Relaxed surfaces of CsC7Bi3 (Pc)

Miller indices refer to the conventional cell with roughly a = 6.5 Å, b = 12.8 Å, c = 13.0 Å, beta = 120.2°. A slab's termination, or an adsorbate's site, needn't be the most stable one. Unless it was free, the lattice is the bulk crystal's, which may come from another functional.

A (010) slab (12 Bi, 28 C and 4 Cs atoms), relaxed in r2SCAN+rVV10 with the first 6 atoms held:
44
Lattice="6.5485 0 0 -0.0013 11.2635 0 0 0 28.8017" pbc="T T F"
Bi 0.071 5.591 11.963
Bi 3.371 10.819 13.25
Bi 1.681 1.965 14.073
Bi 5.035 1.984 14.065
Cs 3.34 5.653 14.075
Cs 0.099 9.299 14.404
Bi 1.638 7.549 8.128
Bi 5.084 7.547 8.119
Cs 0.081 0.15 8.467
Bi 0.086 5.09 8.978
Bi 3.354 11.246 10.346
Bi 1.826 8.334 11.044
Bi 4.89 8.331 11.036
Bi 1.807 2.836 11.192
Bi 4.895 2.845 11.179
C 4.266 2.303 17.547
C 0.522 2.842 17.547
C 1.923 3.108 17.519
C 4.736 3.647 17.498
C 6.136 3.915 17.505
C 2.392 4.452 17.464
C 3.798 4.72 17.459
C 0.055 5.258 17.464
C 1.456 5.526 17.455
C 4.266 6.065 17.46
C 5.669 6.331 17.458
C 1.925 6.869 17.459
C 3.329 7.137 17.466
C 6.135 7.673 17.488
C 0.991 7.94 17.495
C 3.796 8.478 17.502
C 5.199 8.744 17.523
C 1.459 9.283 17.544
C 2.861 9.549 17.54
C 0.991 0.431 17.59
C 2.394 0.696 17.584
C 5.202 1.233 17.588
C 0.055 1.501 17.586
C 2.862 2.036 17.553
C 5.666 10.086 17.573
C 0.522 10.354 17.582
C 3.329 10.889 17.574
C 4.731 11.156 17.584
Cs 3.335 3.523 20.429

A (001) slab (24 Bi, 56 C and 8 Cs atoms), relaxed in r2SCAN+rVV10 with the first 55 atoms held:
88
Lattice="6.5485 0 0 0 12.7513 0 0 0 40.167" pbc="T T F"
C 5.887 6.324 13.204
C 0.744 6.32 13.473
Bi 3.373 10.633 13.822
C 3.55 6.301 14.009
Bi 3.346 0.831 14.226
Cs 0.067 2.942 14.288
C 4.951 6.284 14.277
C 1.212 6.281 14.815
C 2.614 6.277 15.082
C 5.421 6.264 15.62
C 0.274 6.271 15.888
Bi 1.681 9.81 16.232
Bi 5.035 9.818 16.251
C 3.082 6.3 16.423
C 4.484 6.299 16.692
Bi 1.675 12.695 17.001
Bi 5.036 12.709 17.004
C 0.742 6.32 17.23
C 2.144 6.353 17.495
Cs 3.374 3.272 17.934
C 4.955 6.366 18.033
C 6.355 6.377 18.301
C 2.612 6.427 18.836
C 4.017 6.431 19.105
Bi 0.098 2.118 19.454
C 0.275 6.451 19.641
C 1.676 6.467 19.908
Cs 3.34 9.809 19.92
Bi 0.071 11.92 19.858
C 4.486 6.47 20.447
C 5.888 6.475 20.713
C 2.146 6.488 21.251
C 3.548 6.48 21.52
Bi 1.76 2.933 21.882
Bi 4.954 2.941 21.864
C 6.356 6.451 22.055
C 1.209 6.453 22.324
Bi 1.761 0.043 22.636
Bi 4.949 0.056 22.633
C 4.016 6.431 22.861
C 5.417 6.398 23.127
Cs 0.099 9.479 23.566
C 1.68 6.385 23.665
C 3.081 6.374 23.933
C 5.886 6.324 24.468
C 0.743 6.32 24.736
Bi 3.371 10.633 25.085
C 3.548 6.301 25.272
Bi 3.345 0.831 25.49
C 4.95 6.284 25.54
Cs 0.065 2.942 25.552
C 1.211 6.281 26.079
C 2.613 6.277 26.345
C 5.419 6.264 26.883
C 0.273 6.271 27.152
Bi 0.521 0.342 8.627
Bi 5.287 5.109 9.023
Bi 1.983 2.887 9.754
C 2.164 5.358 10.116
C 3.52 5.577 10.363
Bi 5.63 2.154 10.491
C 6.345 5.839 10.834
C 1.205 5.837 11.078
Bi 1.414 0.23 11.492
Cs 0.054 9.235 11.462
C 4.004 6.041 11.618
C 5.424 6.122 11.87
C 1.672 6.179 12.397
C 3.078 6.214 12.67
Bi 1.741 9.746 27.532
C 3.084 6.2 27.684
Bi 4.883 10.063 27.713
C 4.487 6.191 27.948
C 0.744 6.169 28.492
Bi 5.076 0.18 28.649
Bi 1.591 12.567 28.575
C 2.141 6.131 28.752
C 4.965 6.098 29.293
C 6.371 6.085 29.568
C 2.588 6.024 30.104
C 3.993 6.006 30.33
C 0.372 5.975 30.934
Bi 0.072 12.201 31.139
C 1.733 5.946 31.225
Cs 2.964 9.01 31.413
Cs 2.801 2.986 31.478
C 4.588 5.91 31.608
C 5.813 5.899 31.814

A (001) slab (36 Bi, 84 C and 12 Cs atoms), relaxed in r2SCAN+rVV10 with the first 55 atoms held:
132
Lattice="6.5485 0 0 0 12.7513 0 0 0 51.4305" pbc="T T F"
C 2.612 6.427 18.836
C 4.017 6.431 19.105
Bi 0.098 2.118 19.454
C 0.275 6.451 19.641
C 1.676 6.467 19.908
Cs 3.34 9.809 19.92
Bi 0.071 11.92 19.858
C 4.486 6.47 20.447
C 5.888 6.475 20.713
C 2.146 6.488 21.251
C 3.548 6.48 21.52
Bi 1.76 2.933 21.882
Bi 4.954 2.941 21.864
C 6.356 6.451 22.055
C 1.209 6.453 22.324
Bi 1.761 0.043 22.636
Bi 4.949 0.056 22.633
C 4.016 6.431 22.861
C 5.417 6.398 23.127
Cs 0.099 9.479 23.566
C 1.68 6.385 23.665
C 3.081 6.374 23.933
C 5.886 6.324 24.468
C 0.743 6.32 24.736
Bi 3.371 10.633 25.085
C 3.548 6.301 25.272
Bi 3.345 0.831 25.49
C 4.95 6.284 25.54
Cs 0.065 2.942 25.552
C 1.211 6.281 26.079
C 2.613 6.277 26.345
C 5.419 6.264 26.883
C 0.273 6.271 27.152
Bi 1.679 9.81 27.495
Bi 5.034 9.818 27.514
C 3.081 6.3 27.687
C 4.483 6.299 27.955
Bi 1.674 12.695 28.265
Bi 5.035 12.709 28.268
C 0.741 6.32 28.493
C 2.143 6.353 28.758
Cs 3.372 3.272 29.197
C 4.953 6.366 29.297
C 6.354 6.377 29.565
C 2.611 6.427 30.1
C 4.016 6.431 30.368
Bi 0.096 2.118 30.717
C 0.273 6.451 30.904
Bi 0.07 11.92 31.121
C 1.675 6.467 31.172
Cs 3.339 9.809 31.184
C 4.484 6.47 31.711
C 5.887 6.475 31.977
C 2.145 6.488 32.515
C 3.547 6.48 32.784
Bi 0.781 11.141 9.408
Bi 5.249 2.609 9.842
C 2.162 3.095 10.928
C 3.513 3.416 11.032
Cs 4.128 7.535 10.992
Bi 2.004 0.733 11.121
C 6.332 3.815 11.385
Bi 5.653 12.599 11.442
C 1.188 3.901 11.613
C 3.994 4.326 12.015
Bi 0.69 9.782 12.073
C 5.417 4.498 12.213
C 1.662 4.764 12.671
C 3.065 4.898 12.918
C 5.878 5.213 13.363
C 0.733 5.327 13.6
Bi 3.286 10.411 13.642
C 3.537 5.505 14.12
Bi 3.377 0.616 14.283
C 4.942 5.612 14.361
Cs 0.111 2.357 14.516
C 1.203 5.788 14.866
C 2.605 5.855 15.131
C 5.415 5.981 15.649
C 0.27 6.039 15.91
Bi 1.78 9.631 16.214
Bi 5.276 9.598 16.267
C 3.077 6.161 16.437
C 4.48 6.191 16.703
Bi 5.017 12.476 16.899
Bi 1.915 12.515 17.016
C 0.739 6.257 17.236
C 2.14 6.31 17.5
Cs 3.4 3.213 17.872
C 4.953 6.346 18.035
C 6.354 6.361 18.304
Bi 4.935 2.95 33.13
Bi 1.76 2.966 33.148
C 6.354 6.469 33.317
C 1.207 6.467 33.586
Bi 1.79 0.065 34.005
Bi 4.877 0.054 34.02
C 4.014 6.437 34.123
C 5.415 6.41 34.387
C 1.678 6.384 34.925
C 3.077 6.366 35.192
Cs 0.071 9.502 35.225
C 5.884 6.303 35.724
C 0.74 6.288 35.993
C 3.545 6.254 36.528
Bi 3.288 0.655 36.658
C 4.946 6.228 36.793
Bi 3.338 10.432 36.918
Cs 0.024 2.905 36.993
C 1.208 6.194 37.334
C 2.612 6.17 37.598
C 5.417 6.132 38.132
C 0.27 6.113 38.398
C 3.082 6.074 38.936
C 4.486 6.061 39.198
Bi 1.49 9.782 39.255
Bi 4.933 10.256 39.484
C 0.742 6.025 39.741
C 2.139 6.01 40.003
Bi 5.175 0.457 40.151
Bi 1.711 12.668 40.176
C 4.963 5.996 40.544
C 6.369 5.983 40.819
C 2.586 5.959 41.358
C 3.991 5.959 41.584
C 0.371 5.938 42.188
C 1.73 5.926 42.48
Bi 0.066 12.516 42.657
Cs 2.925 3.005 42.876
C 4.585 5.926 42.867
Cs 2.857 8.88 42.92
C 5.811 5.918 43.072

A (021) slab (48 Bi, 112 C and 16 Cs atoms), relaxed in r2SCAN+rVV10 with the first 60 atoms held:
176
Lattice="13.0969 0 0 -0.0025 25.8856 0 0 0 27.6549" pbc="T T F"
C 1.681 1.522 12.099
C 8.23 1.522 12.099
C 3.082 1.749 12.241
C 9.63 1.749 12.241
Bi 3.345 16.457 12.283
Bi 9.893 16.457 12.283
C 5.887 2.191 12.548
C 12.436 2.191 12.548
C 0.744 2.422 12.684
C 7.292 2.422 12.684
Cs 3.34 9.752 12.824
Cs 9.889 9.752 12.824
C 3.55 2.879 12.965
C 10.098 2.879 12.965
C 4.951 3.104 13.111
C 11.499 3.104 13.111
C 1.212 3.572 13.379
C 7.761 3.572 13.379
C 2.614 3.801 13.514
C 9.163 3.801 13.514
Bi 0.096 21.641 13.738
Bi 6.645 21.641 13.738
C 5.421 4.263 13.79
C 11.969 4.263 13.79
C 0.274 4.5 13.916
C 6.823 4.5 13.916
C 3.082 4.98 14.155
C 9.631 4.98 14.155
Bi 4.953 24.143 14.21
Bi 11.501 24.143 14.21
Bi 1.759 24.156 14.226
Bi 8.307 24.156 14.226
C 4.484 5.213 14.288
C 11.033 5.213 14.288
Bi 1.674 18.435 14.423
Bi 5.035 18.445 14.412
Bi 8.222 18.435 14.423
Bi 11.583 18.445 14.412
C 0.742 5.692 14.534
C 7.291 5.692 14.534
C 2.144 5.939 14.637
C 8.692 5.939 14.637
Bi 3.371 14.653 14.651
Bi 9.92 14.653 14.651
C 4.955 6.414 14.89
C 11.503 6.414 14.89
Cs 0.099 12.762 14.906
Cs 6.647 12.762 14.906
C 6.355 6.652 15.012
C 12.904 6.652 15.012
C 2.612 7.142 15.233
C 9.161 7.142 15.233
C 4.017 7.378 15.362
C 10.566 7.378 15.362
C 0.275 7.854 15.609
C 6.823 7.854 15.609
C 1.676 8.095 15.726
C 8.224 8.095 15.726
Cs 0.067 1.468 16.025
Cs 6.615 1.468 16.025
Cs 7.77 19.133 7.439
Bi 12.999 12.087 8.069
Bi 6.589 12.253 8.076
Bi 10.922 14.283 8.342
Bi 4.402 14.323 8.382
Bi 0.814 14.901 8.454
C 12.632 20.81 8.531
C 3.059 21.245 8.531
Bi 7.327 15.123 8.598
C 9.892 21.056 8.602
C 4.294 21.438 8.632
Bi 9.817 5.412 8.675
Bi 3.267 5.464 8.657
C 11.253 21.459 8.666
C 0.496 21.845 8.824
C 7.398 21.747 8.884
C 1.956 22.025 8.917
C 8.812 22.044 8.953
Bi 8.142 8.841 9.137
Bi 5.047 8.972 9.13
C 11.505 22.796 9.103
Bi 1.584 8.79 9.183
Bi 11.592 8.835 9.166
C 4.994 22.517 9.195
C 12.873 23.017 9.23
Cs 0.049 3.007 9.261
Cs 6.573 3.023 9.305
C 6.442 22.716 9.328
C 2.553 23.25 9.531
C 9.179 23.339 9.497
C 10.557 23.678 9.584
C 3.994 23.468 9.676
C 0.274 24.128 9.873
C 6.837 23.946 9.965
C 8.231 24.235 10.056
C 1.68 24.266 10.055
Cs 12.813 18.283 10.161
C 11.028 24.821 10.27
C 4.473 24.648 10.368
C 12.428 25.039 10.418
C 5.885 24.872 10.511
C 8.688 25.409 10.742
Bi 0.039 10.919 10.837
Bi 6.657 10.976 10.809
C 2.154 25.388 10.761
Bi 8.192 6.443 10.945
Bi 11.474 6.413 10.936
Bi 4.925 6.523 10.888
C 3.557 25.587 10.925
C 10.084 25.677 10.871
Bi 1.646 6.391 10.978
C 6.349 0.144 11.219
C 12.909 0.23 11.185
C 1.217 0.42 11.341
Bi 3.977 13.624 11.301
Bi 10.529 13.624 11.265
C 7.755 0.397 11.352
Bi 1.11 14.565 11.495
Bi 7.639 14.603 11.548
C 10.562 0.883 11.632
C 4.019 0.838 11.657
C 5.419 1.052 11.813
C 11.965 1.096 11.794
Cs 3.433 20.947 11.782
Cs 9.896 21.073 11.793
C 11.029 8.53 16.045
C 4.489 8.563 16.011
C 5.891 8.798 16.145
C 12.432 8.742 16.187
Bi 0.087 20.202 16.284
Bi 6.659 20.229 16.312
C 2.151 9.237 16.418
C 8.684 9.254 16.409
C 3.551 9.505 16.528
C 10.084 9.463 16.577
C 6.351 9.98 16.815
Bi 12.094 16.07 16.763
C 12.907 9.847 16.923
C 7.765 10.195 16.948
C 1.219 10.101 17.019
Bi 2.16 16.243 16.975
C 4.006 10.723 17.115
Bi 8.848 16.191 17.137
C 10.551 10.62 17.236
Bi 5.103 16.858 17.158
Bi 8.32 23.819 17.224
Bi 11.472 23.809 17.205
Bi 1.768 23.886 17.231
Bi 4.926 23.869 17.216
Cs 3.426 4.574 17.33
Cs 9.991 4.589 17.331
C 5.404 10.955 17.265
C 11.954 10.762 17.439
C 8.244 11.406 17.536
C 3.061 11.715 17.519
C 1.692 11.317 17.584
C 9.666 11.676 17.618
C 5.839 12.243 17.723
C 3.418 13.109 17.725
C 4.9 13.373 17.738
C 5.577 14.656 17.656
C 2.306 14.06 17.822
C 6.935 14.781 17.764
C 7.279 12.414 17.861
C 10.206 13.018 17.901
C 12.672 14.227 17.948
C 12.436 11.955 17.953
C 0.721 12.222 17.992
C 11.689 13.164 17.989
C 0.946 13.619 17.983
C 7.832 13.708 17.977
C 9.221 14.02 17.954
Bi 9.91 0.319 18.093
Bi 3.368 0.381 18.098
Cs 9.96 19.869 18.092
Cs 3.329 20.23 18.163

A (12-1) slab (36 Bi, 84 C and 12 Cs atoms), relaxed in r2SCAN+rVV10 with the first 48 atoms held:
132
Lattice="11.2635 0 0 0.0015 18.2791 0 0 0 30.3778" pbc="T T F"
C 6.181 10.551 12.701
C 2.426 10.672 12.822
Bi 5.188 16.731 12.758
Bi 1.966 5.539 12.919
Bi 8.366 1.106 13.052
C 3.767 10.288 13.103
Bi 2.738 1.113 13.183
C 0.011 10.348 13.158
Bi 7.617 14.971 13.334
C 8.861 9.933 13.402
Bi 10.819 3.753 13.509
C 1.354 10.026 13.501
C 6.447 9.543 13.676
C 10.202 9.649 13.783
C 7.789 9.224 14.019
Cs 5.654 4.351 14.078
C 4.035 9.276 14.071
Cs 3.668 13.579 14.216
C 5.375 8.89 14.345
C 1.622 9.016 14.474
C 2.964 8.646 14.765
C 10.47 8.645 14.766
Bi 5.591 0.528 14.853
C 8.057 8.219 14.996
C 0.549 8.337 15.12
Bi 1.984 3.13 15.253
C 5.642 7.875 15.311
C 9.399 7.928 15.373
Bi 8.37 16.987 15.406
Bi 2.736 17.118 15.416
C 6.985 7.523 15.624
Bi 7.598 12.677 15.557
C 3.229 7.619 15.719
Bi 11.224 15.302 15.946
C 4.57 7.232 15.993
C 0.815 7.335 16.102
C 9.666 6.933 16.358
C 2.157 6.984 16.412
Cs 9.299 2.211 16.621
C 7.254 6.524 16.608
C 11.006 6.649 16.737
Cs 0.022 11.487 16.714
C 4.838 6.222 16.97
C 8.595 6.223 16.97
C 6.181 5.859 17.269
C 2.425 5.98 17.391
Bi 1.965 0.847 17.487
Bi 8.367 14.693 17.62
Bi 0.913 8.559 7.466
Bi 5.188 3.192 7.977
Cs 0.807 0.052 8.103
Bi 7.587 1.527 8.198
Bi 2.458 6.015 8.519
Bi 10.681 6.201 8.481
C 2.449 15.98 9.325
Cs 4.552 9.353 9.489
C 3.614 15.584 9.484
C 11.186 15.806 9.547
C 1.215 15.335 9.686
C 6.46 14.802 9.908
C 8.773 15.314 9.898
C 10.14 14.95 9.973
C 7.774 14.349 10.105
C 4.05 14.401 10.092
Bi 7.187 17.028 10.064
Bi 5.487 5.141 10.222
C 5.395 13.99 10.273
C 1.586 14.069 10.353
Bi 1.04 7.792 10.451
C 2.936 13.636 10.551
C 10.436 13.645 10.571
Bi 8.217 3.089 10.651
C 8.055 13.082 10.688
C 0.517 13.266 10.831
Bi 3.026 3.562 10.945
C 5.642 12.735 10.944
C 9.396 12.776 11.007
C 6.981 12.309 11.182
C 3.211 12.428 11.283
Bi 10.973 1.737 11.407
C 4.563 12.014 11.514
C 0.801 12.109 11.632
C 2.145 11.72 11.889
C 9.667 11.67 11.856
Cs 8.85 6.784 12.01
C 7.253 11.226 12.065
C 11.005 11.372 12.21
C 4.837 10.931 12.418
C 8.596 10.923 12.417
Cs 0.006 16.46 12.536
Bi 5.275 11.481 17.236
C 3.766 5.604 17.668
C 0.011 5.66 17.725
C 8.858 5.257 17.976
C 1.352 5.329 18.064
Bi 7.895 10.093 18.111
C 6.448 4.866 18.238
C 10.201 4.955 18.335
Cs 5.362 16.799 18.275
Bi 1.644 15.472 18.537
C 7.786 4.544 18.572
C 4.038 4.568 18.604
C 5.379 4.173 18.851
Bi 10.725 17.642 18.943
C 1.621 4.262 18.976
C 2.97 3.87 19.224
C 10.467 3.867 19.222
C 8.049 3.425 19.412
C 0.548 3.49 19.509
Cs 4.072 8.721 19.491
C 5.653 3.012 19.623
C 9.39 3.062 19.688
C 6.99 2.573 19.817
Bi 9.007 12.249 19.935
Bi 4.879 12.8 19.885
C 3.239 2.688 19.97
C 0.819 2.203 20.116
C 4.584 2.227 20.104
C 11.007 1.29 20.207
C 9.655 1.726 20.151
C 8.609 0.772 20.349
C 7.261 1.232 20.303
Bi 0.249 10.597 20.282
C 2.174 1.841 20.366
C 6.145 0.36 20.643
C 4.875 0.92 20.602
Bi 7.79 8.301 20.56
Bi 1.976 13.177 20.585
Bi 2.921 18.161 21.037
Cs 11.105 6.539 21.128
Cs 7.915 16.227 21.577
Bi 9.18 10.24 22.296

A (12-1) slab (60 Bi, 140 C and 20 Cs atoms), relaxed in r2SCAN+rVV10 with the first 50 atoms held:
220
Lattice="11.2635 0 0 0.0015 18.2791 0 0 0 39.5141" pbc="T T F"
C 6.181 5.859 17.269
Bi 5.188 12.039 17.326
C 2.425 5.98 17.391
Bi 1.965 0.847 17.487
Bi 8.367 14.693 17.62
C 3.767 5.596 17.671
C 0.01 5.656 17.726
Bi 2.738 14.7 17.751
Bi 7.616 10.279 17.902
C 8.86 5.241 17.971
C 1.353 5.334 18.069
Bi 10.82 17.34 18.077
C 6.447 4.851 18.244
C 10.201 4.957 18.351
C 7.788 4.532 18.587
C 4.034 4.584 18.64
Cs 5.655 17.938 18.646
Cs 3.667 8.887 18.785
C 5.374 4.198 18.914
C 1.621 4.324 19.042
C 2.963 3.954 19.333
C 10.469 3.953 19.334
Bi 5.592 14.115 19.421
C 8.057 3.527 19.564
C 0.548 3.645 19.689
Bi 1.985 16.717 19.821
C 5.641 3.183 19.879
C 9.398 3.237 19.941
Bi 8.37 12.295 19.974
Bi 2.735 12.426 19.984
Bi 7.597 7.985 20.125
C 6.984 2.831 20.193
C 3.228 2.927 20.287
Bi 11.223 10.61 20.514
C 4.569 2.54 20.561
C 0.815 2.643 20.67
C 9.666 2.241 20.926
C 2.156 2.292 20.98
C 7.253 1.832 21.176
Cs 9.3 15.798 21.189
C 11.005 1.957 21.305
Cs 0.022 6.795 21.282
C 4.837 1.53 21.539
C 8.594 1.531 21.538
C 6.18 1.167 21.837
Bi 5.187 7.347 21.894
C 2.425 1.288 21.959
Bi 1.966 14.434 22.055
C 3.766 0.904 22.239
Bi 8.366 10.001 22.188
Bi 11.11 7.733 7.745
Bi 7.122 3.247 8.081
Cs 0.849 0.082 8.336
Bi 4.894 5.266 8.399
Bi 7.315 16.505 8.633
Bi 8.764 5.895 8.841
Bi 0.302 4.911 9.067
C 2.467 15.897 9.24
Cs 8.223 9.833 9.283
C 11.205 15.618 9.271
C 8.816 15.001 9.439
C 3.636 15.518 9.408
C 1.231 15.23 9.553
C 6.501 14.655 9.728
C 10.17 14.746 9.697
Cs 3.143 9.034 9.893
C 7.807 14.181 9.943
C 4.074 14.352 10.054
C 5.42 13.94 10.223
C 1.608 14.01 10.311
C 2.96 13.602 10.542
C 10.462 13.559 10.504
Bi 11.042 7.301 10.749
C 8.075 13.041 10.729
C 0.54 13.22 10.817
Bi 3.871 3.922 10.939
Bi 7.62 2.841 11.023
Bi 5.832 6.268 11.046
C 5.659 12.739 10.999
C 9.419 12.739 11.029
Bi 10.646 2.366 11.193
Bi 7.901 18.059 11.202
C 6.991 12.328 11.281
C 3.228 12.418 11.317
C 4.578 12.017 11.566
C 0.815 12.092 11.664
C 2.159 11.719 11.936
C 9.682 11.656 11.909
C 7.259 11.249 12.162
C 11.021 11.346 12.244
Cs 0.022 16.58 12.372
Bi 5.334 17.025 12.366
C 4.844 10.937 12.471
C 8.606 10.919 12.478
Bi 2.254 5.742 12.696
C 6.183 10.555 12.767
C 2.429 10.662 12.861
Bi 2.756 1.242 13.009
C 3.772 10.284 13.14
C 0.019 10.301 13.17
Bi 10.837 4.431 13.317
C 8.869 9.878 13.405
Bi 7.661 15.264 13.429
C 1.359 9.982 13.504
C 6.451 9.524 13.706
C 10.209 9.58 13.761
C 7.794 9.179 14.015
C 4.04 9.263 14.093
Cs 3.771 13.865 14.134
Cs 5.939 4.404 14.291
C 5.378 8.877 14.368
C 1.627 8.973 14.467
Bi 5.426 0.578 14.713
C 10.474 8.578 14.731
C 2.968 8.628 14.776
Bi 2.015 3.419 14.92
C 8.062 8.175 14.981
C 0.552 8.288 15.097
C 5.645 7.864 15.326
C 9.401 7.88 15.347
Bi 2.771 17.373 15.253
Bi 7.513 12.82 15.438
C 6.988 7.51 15.63
Bi 8.185 17.158 15.637
C 3.232 7.609 15.728
C 4.572 7.227 16.005
C 0.817 7.306 16.089
Bi 11.254 15.218 16.068
Cs 9.603 2.354 16.299
C 9.667 6.91 16.349
C 2.158 6.973 16.41
C 7.255 6.521 16.615
C 11.006 6.631 16.728
Cs 11.234 11.423 16.659
C 4.839 6.221 16.977
C 8.596 6.215 16.969
C 0.012 0.954 22.275
Bi 2.748 9.896 22.428
C 8.862 0.554 22.531
C 1.354 0.637 22.622
Bi 7.421 5.373 22.632
Bi 10.842 12.595 22.711
C 6.448 0.184 22.824
C 10.204 0.254 22.891
C 7.791 18.144 23.16
C 4.038 18.195 23.22
Cs 5.878 13.252 23.273
C 5.377 17.828 23.505
C 1.627 17.911 23.591
Cs 3.704 4.013 23.66
Bi 5.527 9.464 23.91
C 10.477 17.526 23.862
C 2.967 17.567 23.909
C 8.062 17.145 24.131
Bi 2.164 12.153 24.236
C 0.556 17.22 24.218
Bi 8.521 7.401 24.448
C 5.646 16.83 24.477
C 9.404 16.828 24.477
Bi 2.502 7.708 24.584
C 6.989 16.47 24.77
C 3.235 16.558 24.871
Bi 11.133 5.828 24.983
C 4.574 16.184 25.149
Bi 7.39 3.268 25.227
C 0.825 16.211 25.182
C 9.674 15.805 25.423
C 2.165 15.881 25.515
Cs 11.169 1.994 25.593
C 7.26 15.438 25.706
C 11.016 15.495 25.771
Cs 10.496 10.077 25.885
C 8.602 15.085 26.007
C 4.845 15.127 26.06
C 6.186 14.741 26.317
C 2.437 14.811 26.413
C 0.023 14.428 26.669
C 3.779 14.417 26.668
Bi 5.205 1.772 26.822
C 8.868 14.004 26.887
C 1.364 14.069 26.978
Bi 8.83 5.17 27.055
Cs 5.518 7.369 27.11
C 6.452 13.612 27.138
C 10.214 13.672 27.206
Bi 7.978 0.524 27.442
Bi 2.138 4.705 27.368
C 7.793 13.238 27.403
C 4.05 13.263 27.462
Bi 1.352 7.558 27.705
C 5.394 12.846 27.673
C 1.636 12.913 27.78
C 2.981 12.508 28.002
C 10.485 12.547 28.031
C 8.057 12.074 28.171
C 0.565 12.14 28.302
C 5.67 11.634 28.388
C 9.397 11.757 28.478
C 7.012 11.211 28.606
C 3.246 11.299 28.724
Bi 4.736 3.918 28.865
C 4.601 10.849 28.869
C 0.836 10.907 29.035
C 9.668 10.533 29.126
Bi 9.185 2.644 29.225
C 7.29 9.922 29.242
C 2.192 10.538 29.244
Bi 0.449 0.923 29.281
C 8.659 9.59 29.428
C 10.992 10.135 29.412
C 4.923 9.595 29.472
C 6.183 9.076 29.642
Bi 8.377 16.694 29.636
Bi 1.957 3.463 30.119
Bi 10.371 8.098 30.121
Cs 0.474 15.041 30.066
Bi 2.941 8.666 30.192
Cs 5.509 0.651 30.759
Cs 7.12 6.489 30.985
Bi 9.724 0.279 31.476

A (111) slab (36 Bi, 84 C and 12 Cs atoms), relaxed in r2SCAN+rVV10 with the first 49 atoms held:
132
Lattice="14.3345 0 0 -5.9837 16.2057 0 0 0 28.7181" pbc="T T F"
C 1.339 14.609 12.111
Bi 7.929 6.887 12.239
C 1.72 13.247 12.284
Bi 12.066 1.895 12.431
C 4.895 4.463 12.375
C 5.381 3.14 12.586
C 2.487 10.528 12.64
C 2.893 9.176 12.826
C 6.286 0.469 12.99
Bi 0.343 3.162 13.093
C 3.787 6.5 13.227
C 0.699 15.319 13.171
C 4.265 5.176 13.437
C 1.44 12.59 13.515
Bi 10.5 7.313 13.699
Cs -1.901 11.191 13.67
C 1.832 11.232 13.694
Bi 7.636 15.395 13.675
Cs 8.695 3.249 13.826
Bi 6.422 11.968 13.772
C 5.202 2.519 13.853
Bi 1.848 0.675 14.041
C 5.639 1.177 14.048
C 2.7 8.55 14.087
Bi 6.463 8.94 14.198
C 3.176 7.223 14.294
Cs 3.899 14.74 14.338
Cs -0.127 6.692 14.392
C 0.424 14.666 14.405
C 0.795 13.301 14.575
C 4.117 4.568 14.712
C 4.565 3.232 14.913
C 1.599 10.593 14.944
Bi 9.058 12.638 14.983
C 2.058 9.26 15.147
C 5.382 0.528 15.286
C -0.226 15.372 15.46
C 3.028 6.615 15.572
Bi 9.032 9.349 15.663
Bi 12.072 1.332 15.75
C 3.491 5.284 15.776
C 0.546 12.654 15.818
C 0.965 11.305 16.006
Bi 0.309 2.805 16.126
C 4.331 2.591 16.159
C 4.712 1.229 16.333
Bi 4.938 11.075 16.287
C 1.903 8.651 16.423
Bi 9.075 6.084 16.479
Bi 10.37 1.734 7.633
Bi 8.151 3.973 7.906
Cs 1.315 9.566 8.411
C 5.837 6.442 8.832
Bi -3.344 14.718 8.842
C 8.932 0.635 8.951
C 6.31 5.267 9.05
C 3.323 15.539 9.048
C 3.907 11.332 9.349
C 3.685 12.568 9.255
C 4.48 8.482 9.448
C 7.349 2.538 9.455
Bi 12.487 2.927 9.552
C 7.865 1.254 9.685
C 4.952 7.175 9.673
Bi -1.159 12.935 9.733
Cs 6.372 14.909 9.679
Bi 9.771 7.428 9.776
Cs 7.001 10.15 9.767
Bi -3.29 10.872 9.958
C 2.65 14.735 10.015
Cs 3.04 2.388 10.094
C 2.919 13.351 10.14
C 5.95 4.457 10.156
Bi 9.958 4.508 10.312
C 6.443 3.131 10.357
C 3.543 10.507 10.433
C 3.843 9.111 10.531
C 7.375 0.494 10.795
C 4.672 6.455 10.915
C 1.778 15.34 10.965
C 5.137 5.116 11.125
Bi -2.105 8.354 11.158
C 2.471 12.588 11.273
C 2.822 11.214 11.437
C 6.107 2.459 11.566
Bi -2.621 14.888 11.723
C 6.567 1.133 11.771
C 3.55 8.467 11.776
Bi 9.346 13.058 11.919
C 3.974 7.126 11.96
C 2.385 7.319 16.636
C -0.567 14.686 16.66
C -0.184 13.333 16.837
C 3.338 4.662 17.05
C 3.737 3.312 17.229
C 0.693 10.642 17.232
Bi -2.672 7.331 17.349
C 4.393 0.534 17.54
C 1.196 9.327 17.459
C -1.271 15.352 17.696
Bi 10.308 3.246 17.79
C 2.227 6.683 17.913
Cs -5.058 15.419 17.909
Bi 7.42 11.622 17.992
C -0.559 12.658 18.037
Bi 2.868 15.736 17.968
C 2.735 5.359 18.128
C -0.067 11.34 18.215
Cs 5.475 7.698 18.287
C 3.51 2.679 18.488
Bi -1.489 4.736 18.453
Bi 3.464 12.888 18.481
C 3.763 1.284 18.574
Bi 11.543 0.588 18.658
C 1.005 8.672 18.724
C -1.633 14.575 18.897
C 1.562 7.405 18.962
C -1.346 13.22 19.061
C 2.665 4.661 19.434
C -0.213 10.576 19.372
Bi 8.599 5.442 19.493
C 3.076 3.35 19.646
C 0.239 9.441 19.611
C 3.492 0.485 19.702
C -2.271 15.47 19.802
Bi 6.006 13.399 20.026
C 1.542 6.699 20.18
Cs -3.379 10.894 20.162
C 2.064 5.585 20.304
Bi 11.194 6.66 20.271
Cs 6.106 2.213 20.561
Bi 6.753 10.596 20.677
